Relaxed structures: amorphous Fe66B26Nb8

A learned potential made each cell by melting and quenching, and DFT then relaxed it at 0 K.

A cell of the glass, with its volume free (26 B, 66 Fe and 8 Nb atoms), relaxed in r2SCAN:
100
Lattice="10.1936 0 0 0 10.1936 0 0 0 10.1936" pbc="T T T"
B 6.178 7.119 0.014
B 1.831 5.962 0.185
Fe 3.235 1.949 0.273
Fe 7.389 4.043 0.352
Fe 1.201 0.028 0.488
Fe 3.219 4.364 0.533
B 9.481 3.981 0.652
B 0.413 6.737 0.807
Fe 3.789 6.71 0.779
B 5.358 3.806 0.866
Fe 3.427 9.632 0.912
Fe 0.798 2.454 0.96
Fe 8.41 2.012 1.138
B 7.653 7.617 1.077
Nb 5.795 1.505 1.525
Fe 8.826 5.864 1.637
Nb 5.599 8.7 1.645
Fe 0.931 4.88 1.655
Fe 8.057 9.761 1.71
Nb 6.069 5.891 1.979
Fe 10.015 8.273 2.226
B 2.313 3.324 2.252
Fe 2.026 7.271 2.291
Fe 0.031 0.735 2.505
Fe 2.778 1.191 2.456
Fe 4.346 3.339 2.5
B 1.672 9.487 2.494
Fe 6.823 3.575 2.727
Fe 9.321 3.554 2.787
B 4.142 7.077 2.792
B 4.586 0.306 3.11
Fe 2.998 5.224 3.085
B 1.114 2.369 3.151
Fe 7.947 1.582 3.425
Fe 7.819 7.644 3.352
Fe 3.416 8.946 3.433
B 7.739 5.272 3.663
Fe 6.445 9.849 3.732
Fe 9.696 6.106 3.87
Fe 0.937 4.225 4.241
Fe 5.595 7.454 4.187
Fe 1.097 8.281 4.316
Fe 9.071 9.659 4.256
Fe 2.874 2.901 4.408
Fe 1.867 0.421 4.462
Fe 5.152 1.909 4.472
Nb 5.272 4.738 4.55
B 1.457 6.214 4.642
Fe 10.165 1.844 4.842
Fe 3.346 7.011 4.76
Fe 8.683 3.776 5.156
Fe 4.558 9.801 5.412
Fe 7.356 0.991 5.537
Fe 7.622 5.933 5.69
B 2.669 8.914 5.663
Fe 9.414 7.734 5.825
Fe 2.709 4.934 5.853
B 5.637 6.497 6.025
Nb 6.905 8.556 6.029
B 4.269 3.248 6.098
Fe 10.159 5.536 6.248
B 8.791 9.874 6.308
Fe 2.655 1.668 6.443
Fe 0.717 9.725 6.403
Nb 6.679 3.164 6.637
Fe 0.923 3.374 6.61
Fe 1.778 7.205 6.685
Fe 4.25 7.738 6.829
Fe 5.034 1.279 7.036
Fe 4.939 5.034 7.269
Nb 9.423 1.649 7.353
B 8.6 6.588 7.467
B 1.553 5.163 7.556
Fe 7.214 0.303 7.816
B 5.419 9.273 7.768
Fe 6.411 6.922 7.978
Fe 8.97 8.701 7.987
Nb 2.867 9.619 8.047
Fe 3.105 3.591 8.06
Fe 8.815 4.347 8.081
B 0.83 8.365 8.075
B 3.583 1.599 8.469
B 6.727 4.48 8.544
Fe 3.065 6.171 8.556
Fe 0.247 6.483 8.601
B 0.532 9.927 8.627
Fe 1.39 1.738 8.764
Fe 7.402 2.317 9.022
Fe 5.167 2.975 9.149
Fe 0.92 4.175 9.266
Fe 4.582 8.145 9.323
Fe 5.147 0.44 9.412
B 9.466 2.76 9.541
Fe 7.108 8.815 9.499
Fe 5.299 5.375 9.639
Fe 8.013 6.252 9.587
Fe 9.219 0.57 9.742
Fe 1.822 8.006 9.951
B 7.171 0.571 10.123
Fe 9.509 8.327 10.175

A cell of the glass, with its volume free (26 B, 66 Fe and 8 Nb atoms), relaxed in r2SCAN:
100
Lattice="10.2153 0 0 0 10.2153 0 0 0 10.2153" pbc="T T T"
B 10.09 0.286 0.127
Fe 7.596 1.144 0.155
Fe 2.151 9.46 0.24
Fe 6.67 9.155 0.333
Fe 1.5 1.802 0.382
Nb 5.635 3.001 0.415
B 3.016 5.886 0.785
Fe 1.301 6.992 0.822
Nb 9.426 8.422 0.959
Fe 3.513 1.086 1.449
B 9.176 1.208 1.418
Fe 4.999 5.718 1.418
Fe 7.062 7.106 1.439
Fe 3.983 7.976 1.38
Fe 9.386 5.617 1.526
Fe 3.132 3.891 1.72
Fe 9.696 3.244 1.762
Fe 0.681 0.323 2.024
Fe 5.772 0.535 1.959
Fe 7.069 4.751 2.155
Fe 7.963 9.957 2.538
B 0.333 7.049 2.73
Fe 1.91 8.583 2.686
Fe 2.537 6.078 2.767
Nb 7.525 2.359 2.905
Fe 1.511 2.512 2.939
Fe 4.906 2.902 2.962
Fe 6.128 8.506 3.076
B 2.309 0.398 3.234
B 9.554 1.329 3.154
B 6.194 6.4 3.2
B 8.725 4.523 3.356
Fe 8.441 6.837 3.48
Fe 0.623 4.879 3.579
Fe 4.635 5.126 3.597
Fe 4.215 9.829 3.595
B 2.841 3.971 3.842
Fe 9.875 8.945 3.763
B 7.744 8.773 4.228
Fe 5.798 1.127 4.32
B 2.53 7.418 4.265
Fe 3.242 1.741 4.473
Fe 6.818 4.557 4.465
Fe 4.478 7.436 4.458
Fe 0.724 0.855 4.627
Fe 9.508 3.003 4.685
Fe 8.456 0.476 4.874
Fe 0.664 7.035 4.857
Fe 2.445 9.234 5.058
Fe 2.731 5.628 5.283
Fe 6.661 6.91 5.302
Fe 8.821 5.404 5.435
Fe 1.64 3.275 5.547
Fe 4.42 3.562 5.531
B 4.924 5.608 5.543
B 0.675 5.087 5.784
Fe 6.313 9.512 5.758
B 4.29 9.071 5.884
Nb 7.066 2.319 6.169
Nb 8.669 8.193 6.202
Fe 4.525 1.019 6.436
Fe 2.087 0.987 6.54
Fe 0.658 9.138 6.529
Fe 6.332 4.721 6.738
Fe 9.811 1.372 6.788
B 7.893 0.216 6.983
B 3.184 2.702 7.011
Fe 0.103 6.54 7.213
Nb 4.606 7.079 7.238
B 2.038 7.316 7.174
B 4.987 9.415 7.446
Nb 9.494 4.027 7.529
Fe 2.087 5.128 7.569
Fe 2.875 9.18 7.686
Fe 5.013 3.135 7.948
Fe 7.643 6.206 7.88
Fe 1.32 2.647 8.046
Fe 6.858 8.56 8.042
B 8.149 1.538 8.141
Fe 6.178 0.751 8.344
B 8.939 7.81 8.527
Fe 1.039 0.379 8.608
B 3.045 3.476 8.581
Fe 8.883 9.86 8.728
Fe 7.397 3.331 8.791
B 5.931 4.913 8.751
Fe 0.77 8.212 8.809
Fe 3.539 1.223 8.853
Fe 2.915 7.052 9.223
Fe 9.714 6.142 9.448
Fe 9.581 2.196 9.549
Fe 4.046 4.921 9.519
Fe 4.515 9.131 9.463
Fe 5.651 6.936 9.637
B 7.757 7.399 9.718
B 9.124 4.162 10.017
Nb 1.306 4.428 10.071
B 5.321 0.689 10.214
B 3.31 2.915 10.187
Fe 7.403 5.258 10.151

A cell of the glass, with its volume free (26 B, 66 Fe and 8 Nb atoms), relaxed in r2SCAN:
100
Lattice="10.2023 0 0 0 10.2023 0 0 0 10.2023" pbc="T T T"
Fe 6.516 6.648 0.124
Fe 2.349 3.215 0.259
Fe 8.62 7.909 0.398
Nb 0.726 9.139 0.404
Fe 2.732 7.208 0.622
B 6.876 1.048 0.709
Fe 8.262 2.718 0.662
Fe 4.496 5.63 0.841
B 0.945 4.976 0.909
Fe 6.247 4.06 1.129
Fe 2.068 1.16 1.39
Nb 8.739 5.362 1.363
Fe 5.016 8.185 1.419
Fe 4.833 0.541 1.489
Fe 7.104 9.415 1.627
Fe 0.42 3.068 1.668
B 7.147 7.42 1.815
Fe 4.232 2.874 1.93
Fe 0.811 6.91 1.932
Nb 9.298 0.469 2.195
Fe 2.567 4.887 2.208
Fe 2.612 9.062 2.172
B 8.929 2.922 2.696
B 4.717 4.947 2.744
B 3.339 0.836 2.847
B 7.565 3.977 2.842
Fe 6.485 5.876 2.85
B 0.573 8.969 2.753
Nb 6.863 1.752 2.984
Fe 3.614 6.889 3.069
B 5.747 9.892 3.141
Fe 0.326 4.763 3.29
Nb 8.838 7.573 3.323
Fe 2.24 2.719 3.467
B 7.597 9.737 3.71
B 3.839 4.019 3.834
B 8.359 5.288 3.758
Fe 6.191 8.001 3.796
Fe 1.708 0.27 3.91
Fe 0.036 1.954 4.036
Fe 1.479 7.653 4.046
Fe 3.964 9.164 4.061
Fe 5.981 3.917 4.208
Fe 4.391 1.609 4.344
Fe 9.938 9.405 4.664
Fe 8.359 3.444 4.857
Fe 2.269 5.208 4.918
Fe 4.816 5.943 4.896
Fe 6.058 0.11 5.133
Fe 8.435 0.963 5.179
Fe 9.891 5.623 5.332
B 3.139 7.296 5.317
B 6.444 2.117 5.37
Fe 0.68 3.383 5.693
Fe 4.21 3.517 5.731
B 9.33 7.581 5.742
Fe 7.609 8.731 5.675
B 0.587 0.688 5.845
Nb 7.34 6.061 5.807
B 4.164 0.045 5.918
Fe 2.24 9.361 5.956
Fe 4.95 8.105 6.143
Fe 2.578 1.624 6.207
Fe 1.17 7.265 6.315
B 2.462 3.835 6.594
B 5.401 4.856 6.679
Fe 6.801 3.331 7.038
Fe 3.476 5.85 7.021
Fe 9.487 9.339 6.977
Fe 5.015 1.548 7.106
B 3.152 7.877 7.077
B 5.701 9.709 7.143
Fe 9.098 4.14 7.205
B 5.535 6.483 7.231
Fe 7.281 0.83 7.325
Fe 9.621 1.79 7.271
Fe 1.125 5.154 7.484
Fe 9.33 6.578 7.708
Fe 3.663 9.78 7.872
Fe 1.112 0.035 8.047
Fe 1.532 2.687 8.11
Fe 3.89 3.519 8.095
Nb 7.152 7.979 8.128
Fe 1.794 7.76 8.536
B 8.337 2.698 8.702
Fe 5.462 5.124 8.798
B 9.679 8.348 8.812
Fe 4.402 7.488 8.897
Fe 7.815 4.858 9.112
Fe 5.746 10.027 9.339
Nb 8.497 0.203 9.432
Fe 6.275 2.463 9.397
Fe 2.639 5.312 9.382
Fe 10.117 4.027 9.498
B 2.057 1.022 9.563
Fe 4.005 1.625 9.581
Fe 0.249 6.502 9.808
Fe 0.167 1.655 9.967
B 4.492 3.694 10.086
Fe 3.292 9.508 10.112

A cell of the glass, with its volume free (26 B, 66 Fe and 8 Nb atoms), relaxed in r2SCAN:
100
Lattice="10.2134 0 0 0 10.2134 0 0 0 10.2134" pbc="T T T"
Fe 4.94 4.861 0.354
Fe 8.734 7.37 0.495
Fe 2.698 9.358 0.466
Fe 3.953 6.916 0.604
Fe 9.979 5.35 0.75
Fe 3.179 3.33 0.925
Fe 5.347 9.295 0.902
Fe 7.218 1 1.024
Fe 4.398 1.206 0.96
Fe 8.538 3.533 1.198
B 7.503 8.877 1.245
Fe 6.327 6.913 1.296
Fe 1.663 7.303 1.309
B 6.707 4.718 1.424
Fe 1.884 1.222 1.503
B 8.088 5.74 1.716
Fe 5.741 2.932 1.751
Fe 10.112 9.073 1.77
Fe 9.784 1.543 1.906
Fe 0.974 3.739 2.01
B 9.865 6.9 2.139
B 0.944 5.742 2.415
Fe 3.049 5.372 2.505
B 1.998 8.978 2.466
B 6.479 8.933 2.622
Fe 8.065 7.588 2.938
Nb 4.227 7.979 2.87
Fe 8.223 10.181 3.007
Fe 3.359 0.311 3.095
Fe 7.699 2.387 3.127
Fe 5.71 0.665 3.154
Fe 3.871 2.648 3.313
B 9.615 3.258 3.253
Nb 5.56 5.124 3.431
Fe 9.205 5.254 3.368
Fe 1.089 7.402 3.698
Fe 0.803 10.208 3.724
Fe 1.508 2.444 3.883
B 5.904 2.706 4.106
B 2.49 8.934 4.128
Fe 1.265 4.906 4.238
B 3.311 4.292 4.466
Fe 9.622 1.778 4.658
B 5.608 7.147 4.743
Fe 6.575 9.071 4.707
Fe 9.169 9.015 4.813
Fe 7.704 3.92 4.941
Fe 4.241 9.097 5.24
Fe 4.685 1.227 5.335
Nb 3.401 6.517 5.279
Nb 7.98 6.774 5.301
B 2.969 2.731 5.362
Fe 2.303 0.671 5.509
Nb 7.311 1.233 5.56
B 0.959 6.528 5.606
Fe 4.876 3.567 5.802
Fe 1.576 8.534 5.848
Fe 6.09 5.477 6.068
Nb 9.853 4.677 6.309
Fe 2.302 4.46 6.372
Fe 10.026 0.25 6.467
B 9.085 2.48 6.605
B 5.818 10.06 6.593
B 3.427 2.131 6.936
Fe 9.851 7.707 6.951
Nb 5.59 7.764 7.027
B 3.259 8.076 7.109
Fe 7.343 3.489 7.242
Fe 7.818 9.172 7.19
Nb 1.111 2.247 7.281
Fe 3.907 10.159 7.424
Fe 1.629 6.57 7.625
Fe 5.334 2.06 7.812
Fe 7.686 6.409 7.814
Fe 1.776 9.352 8.088
Fe 8.445 1.217 8.195
B 1.094 4.454 8.222
Fe 3.799 6.114 8.241
B 9.75 9.471 8.231
Fe 5.621 4.633 8.254
Fe 3.218 3.768 8.493
Fe 9.204 3.534 8.734
B 8.782 8.009 8.718
Fe 6.186 0.07 8.778
Fe 9.807 5.9 8.765
Fe 4.256 8.351 9.034
Fe 2.905 1.527 9.215
B 5.624 6.506 9.328
B 4.248 0.022 9.514
B 2.448 7.472 9.462
Fe 6.841 8.104 9.464
Fe 0.484 8.089 9.58
Fe 0.553 0.587 9.675
Fe 6.85 2.797 9.668
B 4.731 2.92 9.748
Fe 7.487 5.336 9.831
Fe 0.927 3.026 9.966
Fe 2.027 5.363 9.99
Fe 8.625 9.825 9.969
B 8.952 1.861 10.168
